Relaxed point defects in As16S17 (P1)

Each is one defect in a periodic cell, named by the atoms that it adds and removes. Nearby atoms may have rearranged, and its site needn't be the most stable one. Unless it was free, the lattice is the bulk crystal's, which may come from another functional.

One interstitial C atom (As32CS34), loosely relaxed in r2SCAN+rVV10:
67
Lattice="-6.4998 6.8631 -0.2156 -7.1003 -7.0244 -0.5449 -4.185 2.5795 17.9534" pbc="T T T"
As -10.853 -0.283 0.07
S -7.241 -1.731 0.374
As -3.953 -0.051 0.492
S -7.051 5.091 0.747
S -7.643 -5.529 0.865
S -7.27 1.505 0.958
S -11.043 -2.106 1.378
S -4.187 -1.945 1.684
S -11.027 1.142 1.79
S -4.247 1.302 2.242
As -6.305 -1.752 2.394
As -13.1 0.725 2.531
As -6.011 5.17 2.73
As -6.338 0.815 2.87
As -9.166 -3.512 3.862
As -8.834 3.53 3.986
As -9.242 -0.987 4.27
S -10.924 2.92 4.517
As -8.929 6.034 4.549
S -11.341 -0.714 5.013
S -4.144 2.951 5.026
S -4.547 -0.628 5.467
S -7.953 -4.213 5.61
S -7.642 2.749 5.717
S -8.042 -0.848 6.164
As -11.634 4.261 6.16
S -7.777 6.069 6.477
As -4.826 4.397 6.589
As -8.285 -2.776 7.312
As -8.018 4.068 7.499
S -10.488 -2.816 7.765
S -10.228 3.932 7.881
As -11.972 1.111 8.209
As -5.31 1.385 8.634
S -12.901 -0.723 9.131
As -9.615 1.029 9.318
S -6.083 -0.573 9.396
As -2.878 1.23 9.533
S -12.965 2.523 9.641
S -6.227 2.596 10.286
S -9.458 6.127 10.411
S -9.841 -0.85 10.54
S -10.242 -4.601 10.87
S -9.961 2.409 11.054
As -11.977 -0.699 11.166
As -11.552 6.122 11.167
As -12.075 1.896 11.6
As -5.171 1.789 12.085
As -14.714 0.122 13.042
As -7.477 4.71 13.08
As -13.833 4.492 13.166
As -8.433 -0.099 13.735
S -9.659 4.428 13.712
S -9.32 -3.374 13.851
C -13.492 0.044 14.589
S -12.215 1.026 14.765
As -9.706 6.419 14.781
As -10.155 -1.561 14.937
S -6.367 3.986 14.934
S -12.667 4.331 15.091
S -7.269 0.661 15.452
As -13.699 -1.417 15.929
As -13.527 5.757 16.609
S -8.802 5.938 16.8
S -9.219 -1.623 16.95
As -17.478 2.443 17.136
As -10.513 2.695 17.426

One interstitial C atom (As32CS34, charge -2), loosely relaxed in r2SCAN+rVV10:
67
Lattice="-6.4998 6.8631 -0.2156 -7.1003 -7.0244 -0.5449 -4.185 2.5795 17.9534" pbc="T T T"
As -10.709 -0.146 0.08
S -7.077 -1.773 0.209
As -3.886 0.021 0.481
S -6.931 5.142 0.64
S -7.498 -5.492 0.833
S -7.287 1.433 0.973
S -10.97 -2.125 1.461
S -4.078 -1.909 1.639
S -10.983 1.063 1.982
As -6.217 -1.845 2.27
S -4.275 1.3 2.28
As -13.09 0.662 2.539
As -5.957 5.107 2.662
As -6.35 0.7 2.856
As -9.206 -3.584 3.872
As -8.829 3.545 3.996
As -9.267 -1.057 4.185
S -10.926 2.952 4.539
As -8.901 6.048 4.546
S -11.335 -0.749 5.01
S -4.169 2.909 5.102
S -4.519 -0.606 5.467
S -7.958 -4.23 5.635
S -7.651 2.762 5.741
As -11.908 -2.626 6.1
S -8.031 -0.856 6.065
As -5.126 -2.564 6.393
S -7.761 6.08 6.484
As -8.26 -2.733 7.294
As -8.016 4.088 7.522
S -10.451 -2.766 7.808
S -10.229 3.982 7.9
As -12.059 1.191 8.208
As -5.299 1.435 8.717
S -12.971 -0.662 9.094
S -6.085 -0.54 9.405
As -9.73 1.111 9.364
As -2.867 1.231 9.607
S -13.071 2.597 9.617
S -6.216 2.604 10.395
S -9.465 6.114 10.431
S -9.968 -0.76 10.564
S -10.235 -4.631 10.96
S -10.109 2.471 11.104
As -12.119 -0.641 11.193
As -11.564 6.076 11.193
As -12.236 1.919 11.625
As -5.163 1.745 12.183
As -8.059 -1.995 12.96
As -7.532 4.546 13.185
As -14.647 0.116 13.304
S -10.13 -2.654 13.568
S -9.752 4.534 13.767
As -8.577 0.235 14.095
S -13.083 3.986 14.186
S -11.841 0.644 14.443
C -13.464 0.018 14.75
S -6.491 3.82 14.978
As -9.648 6.421 15.006
As -10.4 -1.084 15.25
S -6.876 0.403 15.5
As -13.596 -1.397 16
As -13.057 5.162 16.119
S -15.062 4.858 16.94
S -8.719 5.763 16.956
As -17.28 2.508 17.092
As -10.438 2.751 17.365

One interstitial C atom (As32CS34, charge -1, atomic moments summing to 0.5 μB), loosely relaxed in r2SCAN+rVV10:
67
Lattice="-6.4998 6.8631 -0.2156 -7.1003 -7.0244 -0.5449 -4.185 2.5795 17.9534" pbc="T T T"
S -7.069 -1.816 0.227
As -10.737 -0.352 0.157
As -3.896 -0.005 0.473
S -6.981 5.086 0.704
S -7.498 -5.531 0.81
S -7.289 1.392 0.954
S -11.019 -2.183 1.473
S -4.075 -1.922 1.647
S -10.961 1.045 1.911
As -6.209 -1.871 2.293
S -4.276 1.288 2.257
As -13.07 0.676 2.525
As -6.014 5.122 2.721
As -6.346 0.679 2.846
As -9.162 -3.58 3.901
As -8.818 3.535 4.016
As -9.22 -1.041 4.21
As -8.905 6.046 4.542
S -10.911 2.938 4.557
S -11.307 -0.752 4.997
S -4.137 2.922 5.102
S -4.521 -0.617 5.463
S -7.946 -4.213 5.673
S -7.63 2.765 5.754
As -11.912 -2.619 6.097
S -8.011 -0.836 6.092
As -11.615 4.292 6.196
S -7.759 6.096 6.472
As -8.254 -2.709 7.329
As -7.999 4.108 7.524
S -10.454 -2.743 7.805
S -10.207 3.992 7.912
As -12.022 1.204 8.228
As -5.273 1.44 8.674
S -12.957 -0.637 9.124
S -6.09 -0.525 9.362
As -9.709 1.116 9.412
As -2.859 1.272 9.622
S -13.051 2.619 9.61
S -6.222 2.623 10.326
S -9.497 6.154 10.447
S -9.972 -0.755 10.615
S -10.268 -4.59 10.972
S -10.131 2.476 11.142
As -12.126 -0.606 11.217
As -11.611 6.111 11.165
As -12.267 1.955 11.648
As -5.21 1.778 12.137
As -8.01 -2.048 12.985
As -7.597 4.647 13.115
As -14.714 0.106 13.175
S -10.039 -2.737 13.704
S -9.779 4.515 13.767
As -8.587 0.175 14.072
S -13.04 4.02 14.278
S -11.947 0.771 14.452
C -13.418 -0.042 14.577
S -6.501 3.861 14.924
As -9.693 6.444 14.959
As -10.204 -1.231 15.431
S -6.88 0.448 15.436
As -13.591 -1.463 15.899
As -13.065 5.257 16.145
S -8.7 5.838 16.89
S -8.66 -1.87 17.063
As -17.308 2.414 17.119
As -10.453 2.699 17.357

One interstitial C atom (As32CS34, charge +1, atomic moments summing to 0.5 μB), loosely relaxed in r2SCAN+rVV10:
67
Lattice="-6.4998 6.8631 -0.2156 -7.1003 -7.0244 -0.5449 -4.185 2.5795 17.9534" pbc="T T T"
As -13.184 0.05 -0.694
As -10.667 -0.254 0.102
As -4.229 -0.359 0.331
S -7.055 5.184 0.57
S -7.617 -1.741 0.669
S -7.366 1.525 0.81
S -7.607 -5.384 0.967
S -11.044 -2.16 1.222
S -4.521 -2.081 1.733
S -10.974 1.129 1.813
S -4.265 1.205 1.943
As -6.516 -1.588 2.618
As -13.057 0.657 2.561
As -6.036 5.117 2.555
As -6.348 0.996 2.736
As -9.167 -3.45 3.827
As -8.951 3.495 3.944
As -9.262 -0.937 4.335
As -8.984 6.013 4.43
S -11.024 2.939 4.575
S -4.165 2.974 4.869
S -11.392 -0.713 5.004
S -4.585 -0.569 5.376
S -7.996 -4.198 5.582
S -7.714 2.756 5.659
S -8.124 -0.847 6.26
S -7.761 6.104 6.306
As -5.175 -2.491 6.39
As -4.889 4.346 6.49
As -8.379 -2.827 7.324
As -8.008 4.145 7.41
S -10.599 -2.913 7.687
S -10.208 4.135 7.867
As -12.015 1.407 8.174
As -5.195 1.325 8.651
S -12.881 -0.524 8.923
As -9.585 1.179 9.074
S -6.012 -0.578 9.515
As -2.79 1.269 9.623
S -12.923 2.652 9.815
S -9.742 -0.785 10.196
S -6.153 2.633 10.205
S -9.374 6.2 10.554
S -10.186 -4.488 10.909
As -11.85 -0.66 10.892
S -9.813 2.401 10.938
As -11.478 6.196 11.291
As -11.862 1.875 11.615
As -5.143 1.915 12.074
As -7.841 0.165 13.212
S -7.889 4.024 13.157
As -8.21 -2.323 13.251
As -13.992 -0.086 13.518
As -5.809 4.656 13.717
As -9.989 -0.773 14.048
As -9.017 5.67 14.299
S -10.502 -4.582 14.448
S -13.723 3.967 14.941
S -6.723 0.449 15.106
S -13.338 0.311 15.593
C -11.446 -3.953 15.675
S -5.973 3.63 15.991
S -9.672 -0.787 16.236
As -13.95 5.739 16.303
S -8.862 5.16 16.495
As -13.905 -1.506 16.769
As -10.835 2.466 17.401

One interstitial C atom (As32CS34, charge +4), relaxed in r2SCAN+rVV10:
67
Lattice="-6.4998 6.8631 -0.2156 -7.1003 -7.0244 -0.5449 -4.185 2.5795 17.9534" pbc="T T T"
As -6.249 -0.482 -0.328
As -10.814 0.245 -0.266
S -6.514 4.936 -0.091
S -7.83 -5.768 0.197
As -3.809 -0.438 0.599
S -7.084 -2.234 0.866
S -10.802 -1.854 0.914
S -7.132 1.122 0.958
S -11.441 1.302 1.575
S -4.119 -2.316 2.03
As -13.505 0.488 1.962
As -5.932 5.002 2.036
S -4.093 0.931 2.34
As -6.231 -1.92 2.881
As -6.252 0.653 2.947
As -9.789 -1.2 2.953
As -9.433 -3.636 3.474
As -9.072 4.41 3.601
S -11.535 -0.718 4.271
S -4.364 2.839 4.737
S -10.264 2.965 4.764
As -2.848 -0.344 5.187
S -8.23 -3.524 5.378
S -4.964 -0.675 5.795
As -5.185 4.494 5.951
As -11.697 4.044 6.178
S -8.383 -0.318 6.395
S -8.108 5.944 6.796
S -7.752 2.333 7.055
As -8.904 -2.486 7.254
S -11.121 -2.364 7.328
C -8.593 0.963 7.496
S -10.689 3.822 8.181
As -8.541 4.347 8.341
As -12.698 1.183 8.71
As -5.021 1.646 8.787
As -9.968 0.859 8.971
S -5.972 -0.242 9.543
S -13.092 -0.797 9.565
As -2.569 1.384 9.703
S -9.632 -1.134 9.905
S -5.835 2.901 10.461
S -9.334 6.251 10.496
S -12.782 2.427 10.551
S -9.419 2.045 10.789
S -9.841 -4.47 11.035
As -11.502 -1.082 11.19
As -4.936 -0.469 11.501
As -11.28 1.465 11.935
As -4.83 2.035 12.254
As -7.466 -2.001 12.957
As -7.603 4.716 13.198
S -9.686 -2.142 13.467
As -7.634 0.452 13.605
S -12.941 -2.219 14.064
As -8.983 6.632 14.104
S -9.128 3.36 14.186
S -12.941 4.057 14.563
As -9.753 -0.292 14.766
S -14.597 0.682 14.774
S -6.256 0.577 15.317
As -9.806 4.893 15.722
As -13.459 -0.96 15.845
As -13.145 5.537 16.249
As -17.254 2.533 16.483
S -8.895 -1.037 16.715
S -8.148 4.956 17.234
